Relaxed structures from a DFT study of Ge on Si's site at the 90° Shockley partial in Si (Fd-3m)

They can include metastable forms and reference structures, such as a clean host or a free molecule. Learned potentials proposed many of the starting structures, and made any amorphous part.

The defect in the dipole's cell (GeSi575), relaxed in r2SCAN:
576
Lattice="18.8602 -18.9094 0.0129 21.0645 18.9094 -0.0214 0 0 15.3992" pbc="T T T"
Si 19.642 -16.149 0.019
Si 21.829 -15.348 0.019
Si 15.073 -12.995 0.015
Si 21.739 -12.99 0.014
Si 17.294 -12.201 0.017
Si 23.923 -12.161 0.012
Si 10.549 -9.865 0.017
Si 17.263 -9.835 0.013
Si 23.899 -9.82 0.008
Si 19.489 -9.051 0.012
Si 19.52 -6.691 0.012
Si 26.127 -6.699 0
Si 8.259 -5.883 0.01
Si 15.07 -5.896 0.005
Si 21.748 -5.901 0.008
Si 28.34 -5.933 0.023
Si 28.384 -3.588 0.031
Si 15.168 -3.53 0.004
Si 21.853 -3.542 0.009
Si 3.679 -2.757 0.02
Si 17.443 -2.756 0.005
Si 24.088 -2.752 0.001
Si 17.739 -0.406 0.013
Si 1.082 0.397 0.03
Si 19.978 0.398 -0.005
Si 20.259 2.748 0.006
Si 34.025 2.705 0.017
Si 7.34 2.79 0.001
Si 13.744 2.894 0.016
Si 22.508 3.544 0.006
Si 36.232 3.549 0.007
Si 15.953 3.605 0.007
Si 29.357 5.836 0.027
Si 16.015 5.94 0.009
Si 22.616 5.902 0.004
Si 31.609 6.642 0
Si 18.226 6.71 0.003
Si 24.86 6.679 0.007
Si 24.892 9.046 0.004
Si 11.643 9.062 -0.009
Si 18.248 9.056 0.005
Si 13.849 9.824 0.025
Si 20.455 9.849 -0.001
Si 27.127 9.829 0.015
Si 20.421 12.205 -0.003
Si 27.102 12.205 0.001
Si 16.021 12.938 -0.01
Si 22.63 12.995 -0.005
Si 22.536 15.354 -0.007
Si 18.105 16.133 -0.01
Si 3.348 -0.398 0.081
Si 7.63 0.428 0.071
Si 29.311 3.444 0.074
Si 13.827 12.157 0.058
Si 30.599 -2.861 0.16
Si 13.349 0.612 0.263
Si 31.138 -0.62 0.668
Si 11.135 0.616 1.254
Si 33.342 -0.609 1.663
Si 11.72 -3.424 1.806
Si 10.578 2.867 1.76
Si 16.328 -16.146 1.944
Si 18.528 -15.344 1.945
Si 18.424 -12.987 1.939
Si 25.024 -12.959 1.923
Si 13.897 -12.255 1.938
Si 20.631 -12.197 1.937
Si 13.893 -9.862 1.93
Si 20.598 -9.841 1.933
Si 27.187 -9.82 1.907
Si 16.133 -9.062 1.939
Si 29.405 -9.096 1.926
Si 9.431 -9.041 1.943
Si 22.806 -9.042 1.935
Si 29.401 -6.777 1.933
Si 16.167 -6.685 1.941
Si 22.835 -6.691 1.932
Si 9.435 -6.636 1.93
Si 18.414 -5.907 1.937
Si 25.05 -5.909 1.926
Si 11.687 -5.823 1.869
Si 25.141 -3.557 1.928
Si 4.833 -3.534 1.949
Si 18.519 -3.543 1.94
Si 33.75 -2.899 1.929
Si 20.77 -2.751 1.93
Si 14.057 -2.701 1.908
Si 21.046 -0.4 1.913
Si 27.611 -0.429 1.884
Si 23.318 0.39 1.864
Si 37.711 0.403 1.916
Si 23.616 2.74 1.921
Si 4.076 2.761 1.934
Si 16.966 2.755 1.937
Si 32.732 3.385 1.929
Si 19.192 3.546 1.933
Si 25.907 3.491 1.919
Si 6.227 3.608 1.905
Si 12.712 3.73 1.921
Si 32.721 5.8 1.921
Si 19.296 5.901 1.929
Si 25.986 5.868 1.922
Si 12.735 6.037 1.931
Si 14.949 6.738 1.935
Si 21.52 6.698 1.928
Si 8.342 6.767 1.862
Si 28.265 9.033 1.94
Si 14.954 9.066 1.946
Si 21.555 9.058 1.927
Si 17.153 9.847 1.93
Si 23.78 9.846 1.926
Si 17.117 12.189 1.928
Si 23.755 12.211 1.924
Si 19.309 12.988 1.923
Si 25.978 13.009 1.926
Si 19.211 15.339 1.915
Si 21.396 16.143 1.916
Si 21.082 18.502 1.927
Si 31.594 -6.015 2.022
Si 27.358 -2.786 1.958
Si 7.057 -2.706 1.956
Si 14.53 -0.373 2.009
Si 4.479 0.414 2.001
Si 16.747 0.401 1.961
Si 30.382 2.645 2.037
Si 28.247 6.635 1.964
Si 31.577 -3.691 2.092
Si 6.792 -0.339 2.107
Si 29.809 0.337 2.323
Si 11.234 -0.342 3.462
Si 34.252 0.336 3.679
Si 9.468 3.683 3.695
Si 26.09 -9.07 3.839
Si 12.776 -9.032 3.847
Si 12.792 -6.631 3.825
Si 24.076 -2.759 3.848
Si 10.659 -2.648 3.754
Si 24.294 -0.405 3.824
Si 36.565 -0.417 3.785
Si 1.103 0.405 3.846
Si 26.512 0.369 3.776
Si 33.986 2.703 3.827
Si 13.685 2.782 3.827
Si 22.52 3.54 3.846
Si 36.21 3.532 3.836
Si 22.627 5.904 3.848
Si 9.45 6.008 3.764
Si 24.874 6.684 3.844
Si 24.909 9.06 3.846
Si 20.413 12.194 3.848
Si 27.145 12.254 3.847
Si 22.619 12.985 3.846
Si 22.518 15.342 3.841
Si 18.108 16.145 3.839
Si 19.649 -16.146 3.87
Si 21.834 -15.342 3.871
Si 15.065 -13.011 3.858
Si 21.735 -12.991 3.862
Si 17.288 -12.214 3.861
Si 23.927 -12.194 3.857
Si 10.547 -9.871 3.863
Si 23.89 -9.851 3.856
Si 17.263 -9.848 3.859
Si 19.488 -9.06 3.858
Si 19.521 -6.7 3.857
Si 26.093 -6.742 3.85
Si 28.308 -6.041 3.854
Si 15.054 -5.87 3.864
Si 21.746 -5.905 3.856
Si 8.322 -5.803 3.864
Si 28.331 -3.733 3.864
Si 34.817 -3.612 3.881
Si 15.128 -3.493 3.869
Si 21.849 -3.55 3.852
Si 8.31 -3.388 3.854
Si 3.654 -2.766 3.864
Si 17.421 -2.743 3.866
Si 3.335 -0.405 3.871
Si 17.723 -0.393 3.921
Si 13.431 0.425 3.901
Si 19.995 0.396 3.872
Si 20.27 2.748 3.855
Si 26.983 2.698 3.877
Si 7.295 2.893 3.856
Si 15.901 3.554 3.857
Si 29.355 5.821 3.916
Si 15.992 5.905 3.859
Si 31.607 6.633 3.855
Si 18.207 6.688 3.853
Si 11.642 6.773 3.852
Si 18.237 9.038 3.851
Si 11.638 9.092 3.859
Si 13.856 9.815 3.879
Si 20.444 9.839 3.852
Si 27.148 9.863 3.856
Si 13.842 12.137 3.911
Si 16.019 12.955 3.863
Si 30.465 -2.872 4.026
Si 29.322 3.421 3.983
Si 7.704 0.603 4.123
Si 29.907 -0.62 4.531
Si 9.907 0.607 5.124
Si 27.693 -0.616 5.522
Si 10.445 2.851 5.628
Si 11.71 -3.434 5.739
Si 33.414 -0.431 5.714
Si 37.696 0.395 5.705
Si 8.357 6.748 5.714
Si 21.102 18.51 5.743
Si 16.299 -16.155 5.786
Si 18.507 -15.356 5.792
Si 18.413 -12.998 5.79
Si 25.023 -12.944 5.796
Si 13.94 -12.207 5.783
Si 20.622 -12.208 5.788
Si 20.587 -9.852 5.786
Si 13.915 -9.831 5.77
Si 27.194 -9.828 5.76
Si 22.795 -9.06 5.78
Si 29.4 -9.065 5.794
Si 9.429 -9.047 5.789
Si 16.15 -9.048 5.781
Si 16.181 -6.681 5.778
Si 22.817 -6.714 5.782
Si 29.397 -6.743 5.802
Si 9.433 -6.646 5.785
Si 31.602 -6.002 5.844
Si 18.425 -5.905 5.781
Si 25.027 -5.944 5.775
Si 11.681 -5.832 5.763
Si 4.817 -3.55 5.78
Si 25.089 -3.608 5.778
Si 18.532 -3.547 5.779
Si 27.299 -2.898 5.769
Si 20.783 -2.751 5.779
Si 33.704 -2.794 5.784
Si 7.027 -2.708 5.771
Si 14.018 -2.695 5.818
Si 21.064 -0.401 5.79
Si 4.318 0.408 5.822
Si 16.589 0.407 5.845
Si 23.303 0.403 5.772
Si 16.952 2.749 5.784
Si 4.08 2.773 5.783
Si 23.598 2.753 5.78
Si 19.187 3.539 5.776
Si 25.872 3.527 5.781
Si 32.858 3.507 5.785
Si 6.237 3.63 5.8
Si 12.658 3.583 5.754
Si 12.703 5.928 5.762
Si 19.294 5.898 5.777
Si 25.971 5.893 5.78
Si 32.784 5.88 5.775
Si 14.915 6.694 5.785
Si 21.521 6.689 5.773
Si 28.228 6.665 5.81
Si 14.937 9.034 5.8
Si 21.554 9.049 5.773
Si 28.257 9.05 5.787
Si 17.144 9.816 5.777
Si 23.779 9.835 5.772
Si 17.12 12.157 5.773
Si 23.75 12.2 5.768
Si 19.305 12.987 5.771
Si 25.97 12.995 5.77
Si 19.215 15.345 5.766
Si 21.403 16.147 5.767
Si 31.579 -3.679 5.898
Si 6.527 -0.374 5.883
Si 14.266 -0.334 5.947
Si 30.634 2.678 5.888
Si 31.229 0.37 6.176
Si 9.814 -0.373 7.309
Si 26.776 0.33 7.539
Si 10.408 -2.681 7.596
Si 24.453 -0.41 7.639
Si 34.517 0.371 7.602
Si 9.465 3.676 7.587
Si 9.442 5.998 7.641
Si 19.642 -16.149 7.717
Si 21.83 -15.347 7.718
Si 15.072 -12.996 7.714
Si 21.739 -12.99 7.713
Si 17.293 -12.201 7.716
Si 23.923 -12.161 7.712
Si 10.549 -9.865 7.716
Si 17.262 -9.836 7.712
Si 23.899 -9.819 7.708
Si 12.785 -9.052 7.697
Si 19.488 -9.052 7.711
Si 26.106 -9.038 7.685
Si 12.814 -6.667 7.675
Si 19.52 -6.691 7.711
Si 26.128 -6.699 7.7
Si 8.259 -5.883 7.709
Si 15.07 -5.896 7.705
Si 21.748 -5.902 7.708
Si 28.34 -5.932 7.723
Si 28.385 -3.587 7.731
Si 34.807 -3.634 7.685
Si 8.185 -3.51 7.698
Si 15.168 -3.53 7.704
Si 21.853 -3.542 7.708
Si 3.679 -2.756 7.72
Si 17.442 -2.756 7.704
Si 24.088 -2.753 7.7
Si 17.738 -0.407 7.713
Si 36.726 -0.411 7.663
Si 1.082 0.397 7.729
Si 19.977 0.398 7.694
Si 20.257 2.748 7.705
Si 27.023 2.692 7.666
Si 34.016 2.706 7.714
Si 7.34 2.791 7.701
Si 13.743 2.894 7.716
Si 29.332 3.431 7.742
Si 22.506 3.544 7.704
Si 36.225 3.549 7.704
Si 15.953 3.605 7.707
Si 29.361 5.829 7.721
Si 16.015 5.94 7.709
Si 22.616 5.903 7.703
Si 31.609 6.643 7.699
Si 11.646 6.74 7.682
Si 18.225 6.71 7.703
Si 24.86 6.679 7.706
Si 24.891 9.046 7.702
Si 11.643 9.062 7.69
Si 18.248 9.056 7.705
Si 13.849 9.824 7.725
Si 20.455 9.849 7.698
Si 27.126 9.831 7.712
Si 20.421 12.205 7.696
Si 27.102 12.206 7.7
Si 16.02 12.941 7.689
Si 22.63 12.995 7.695
Si 22.536 15.354 7.692
Si 18.104 16.134 7.689
Si 3.348 -0.397 7.78
Si 7.63 0.428 7.771
Si 13.827 12.157 7.758
Si 30.598 -2.855 7.857
Si 13.349 0.612 7.963
Si 31.137 -0.611 8.361
Si 11.135 0.616 8.954
Si 33.341 -0.606 9.362
Si 11.72 -3.424 9.505
Si 10.578 2.867 9.459
Si 16.329 -16.145 9.639
Si 18.528 -15.344 9.643
Si 18.424 -12.987 9.638
Si 25.024 -12.959 9.622
Si 13.898 -12.254 9.638
Si 20.631 -12.197 9.636
Si 13.893 -9.862 9.629
Si 20.598 -9.841 9.633
Si 27.187 -9.82 9.607
Si 16.133 -9.062 9.639
Si 29.405 -9.097 9.626
Si 9.431 -9.041 9.642
Si 22.806 -9.042 9.634
Si 29.4 -6.777 9.633
Si 16.167 -6.685 9.641
Si 22.835 -6.691 9.632
Si 9.435 -6.636 9.63
Si 18.414 -5.907 9.637
Si 25.05 -5.909 9.625
Si 11.687 -5.823 9.569
Si 25.141 -3.557 9.627
Si 4.833 -3.534 9.649
Si 18.519 -3.543 9.64
Si 33.748 -2.897 9.629
Si 20.77 -2.751 9.63
Si 14.057 -2.701 9.608
Si 21.046 -0.4 9.612
Si 27.613 -0.429 9.584
Si 23.318 0.39 9.563
Si 37.71 0.403 9.614
Si 23.616 2.74 9.616
Si 4.076 2.761 9.633
Si 16.966 2.755 9.636
Si 32.733 3.386 9.631
Si 19.192 3.546 9.633
Si 25.907 3.491 9.61
Si 6.227 3.608 9.605
Si 12.712 3.73 9.621
Si 32.721 5.801 9.62
Si 19.296 5.901 9.629
Si 25.986 5.869 9.619
Si 12.735 6.037 9.63
Si 14.949 6.739 9.634
Si 21.52 6.698 9.628
Si 8.342 6.767 9.562
Si 28.265 9.033 9.635
Si 14.954 9.066 9.645
Si 21.555 9.058 9.626
Si 17.153 9.847 9.629
Si 23.78 9.846 9.625
Si 17.117 12.189 9.627
Si 23.755 12.211 9.623
Si 19.309 12.988 9.622
Si 25.978 13.009 9.626
Si 19.211 15.339 9.614
Si 21.396 16.143 9.615
Si 21.081 18.502 9.626
Si 31.593 -6.013 9.72
Si 27.358 -2.786 9.658
Si 7.057 -2.706 9.656
Si 14.53 -0.373 9.709
Si 4.479 0.414 9.7
Si 16.747 0.401 9.661
Si 30.383 2.645 9.724
Si 28.247 6.635 9.656
Si 31.575 -3.689 9.789
Si 6.792 -0.339 9.806
Si 29.81 0.338 10.024
Si 11.234 -0.342 11.162
Si 34.254 0.335 11.379
Si 9.468 3.683 11.395
Si 26.089 -9.07 11.539
Si 12.776 -9.031 11.546
Si 26.092 -6.743 11.55
Si 12.792 -6.631 11.524
Si 24.076 -2.759 11.548
Si 10.659 -2.649 11.453
Si 24.294 -0.404 11.523
Si 36.566 -0.417 11.484
Si 1.103 0.405 11.546
Si 26.512 0.37 11.474
Si 33.996 2.703 11.524
Si 13.685 2.782 11.527
Si 22.522 3.54 11.544
Si 36.217 3.533 11.533
Si 22.628 5.904 11.547
Si 9.45 6.008 11.464
Si 24.874 6.684 11.543
Si 18.237 9.038 11.55
Si 24.909 9.06 11.545
Si 20.413 12.194 11.548
Si 27.146 12.252 11.546
Si 22.62 12.985 11.546
Si 22.518 15.342 11.54
Si 18.109 16.145 11.538
Si 19.648 -16.146 11.568
Si 21.833 -15.342 11.57
Si 15.066 -13.01 11.557
Si 21.735 -12.991 11.562
Si 17.29 -12.213 11.561
Si 23.926 -12.194 11.557
Si 10.547 -9.871 11.563
Si 23.89 -9.851 11.555
Si 17.264 -9.848 11.558
Si 19.489 -9.06 11.558
Si 19.522 -6.7 11.556
Si 28.307 -6.043 11.554
Si 15.054 -5.869 11.563
Si 21.746 -5.904 11.555
Si 8.322 -5.804 11.564
Si 28.329 -3.736 11.563
Si 34.819 -3.614 11.578
Si 15.128 -3.492 11.569
Si 21.849 -3.549 11.551
Si 8.31 -3.388 11.554
Si 3.654 -2.766 11.564
Si 17.422 -2.743 11.566
Si 3.335 -0.406 11.57
Si 17.724 -0.393 11.621
Si 13.431 0.425 11.601
Si 19.995 0.396 11.571
Si 20.271 2.748 11.554
Si 26.974 2.7 11.571
Si 7.295 2.893 11.556
Si 29.301 3.435 11.648
Si 15.901 3.554 11.557
Si 29.351 5.828 11.61
Si 15.992 5.906 11.559
Si 31.608 6.633 11.554
Si 18.208 6.688 11.552
Si 11.642 6.773 11.552
Si 11.638 9.092 11.559
Si 13.856 9.815 11.578
Si 20.445 9.838 11.551
Si 27.149 9.86 11.554
Si 13.841 12.138 11.61
Si 16.02 12.953 11.561
Si 30.464 -2.877 11.724
Si 7.703 0.603 11.823
Si 29.908 -0.627 12.229
Si 9.907 0.607 12.823
Si 27.694 -0.614 13.221
Si 10.445 2.851 13.327
Si 11.71 -3.434 13.438
Si 33.422 -0.439 13.414
Si 37.697 0.395 13.404
Si 8.356 6.748 13.414
Si 21.102 18.51 13.442
Si 16.302 -16.155 13.486
Si 18.509 -15.356 13.492
Si 18.414 -12.997 13.489
Si 25.023 -12.944 13.496
Si 13.945 -12.201 13.483
Si 20.622 -12.207 13.488
Si 20.588 -9.852 13.486
Si 13.917 -9.827 13.47
Si 27.194 -9.829 13.459
Si 22.795 -9.06 13.48
Si 29.4 -9.066 13.494
Si 9.429 -9.048 13.489
Si 16.152 -9.046 13.481
Si 16.182 -6.679 13.478
Si 22.817 -6.713 13.481
Si 29.397 -6.744 13.502
Si 9.433 -6.646 13.485
Si 31.602 -6.003 13.543
Si 18.426 -5.904 13.48
Si 25.027 -5.944 13.475
Si 11.681 -5.832 13.463
Si 4.818 -3.551 13.48
Si 25.089 -3.608 13.478
Si 18.533 -3.546 13.479
Si 27.299 -2.897 13.468
Si 20.783 -2.751 13.479
Si 33.708 -2.801 13.483
Si 7.027 -2.709 13.47
Si 14.018 -2.695 13.518
Si 21.065 -0.401 13.49
Si 4.318 0.408 13.521
Si 16.589 0.407 13.545
Si 23.303 0.403 13.471
Si 16.954 2.749 13.484
Si 4.08 2.772 13.482
Si 23.598 2.753 13.48
Si 19.189 3.539 13.476
Si 25.872 3.528 13.48
Si 32.894 3.519 13.484
Si 6.236 3.63 13.5
Si 12.658 3.583 13.454
Si 12.703 5.929 13.462
Si 19.295 5.898 13.476
Si 25.97 5.894 13.479
Si 32.789 5.887 13.474
Si 14.915 6.695 13.484
Si 21.522 6.688 13.473
Si 28.226 6.665 13.51
Si 14.937 9.034 13.499
Si 21.554 9.049 13.473
Si 28.257 9.05 13.487
Si 17.144 9.815 13.476
Si 23.78 9.834 13.472
Si 17.121 12.157 13.472
Si 23.75 12.199 13.468
Si 19.305 12.987 13.471
Si 25.971 12.994 13.47
Si 19.215 15.344 13.466
Si 21.403 16.146 13.466
Si 31.58 -3.681 13.597
Si 6.527 -0.374 13.583
Si 14.266 -0.334 13.646
Ge 30.631 2.682 13.586
Si 31.236 0.336 13.878
Si 9.814 -0.373 15.009
Si 26.776 0.331 15.238
Si 10.408 -2.681 15.296
Si 24.453 -0.41 15.339
Si 34.519 0.369 15.302
Si 9.464 3.676 15.287
Si 9.441 5.998 15.341
Si 12.785 -9.052 15.397
Si 26.106 -9.039 15.385
Si 12.814 -6.666 15.374
Si 34.81 -3.637 15.385
Si 8.185 -3.51 15.398
Si 36.728 -0.412 15.364
Si 27.015 2.694 15.371
Si 11.646 6.74 15.382
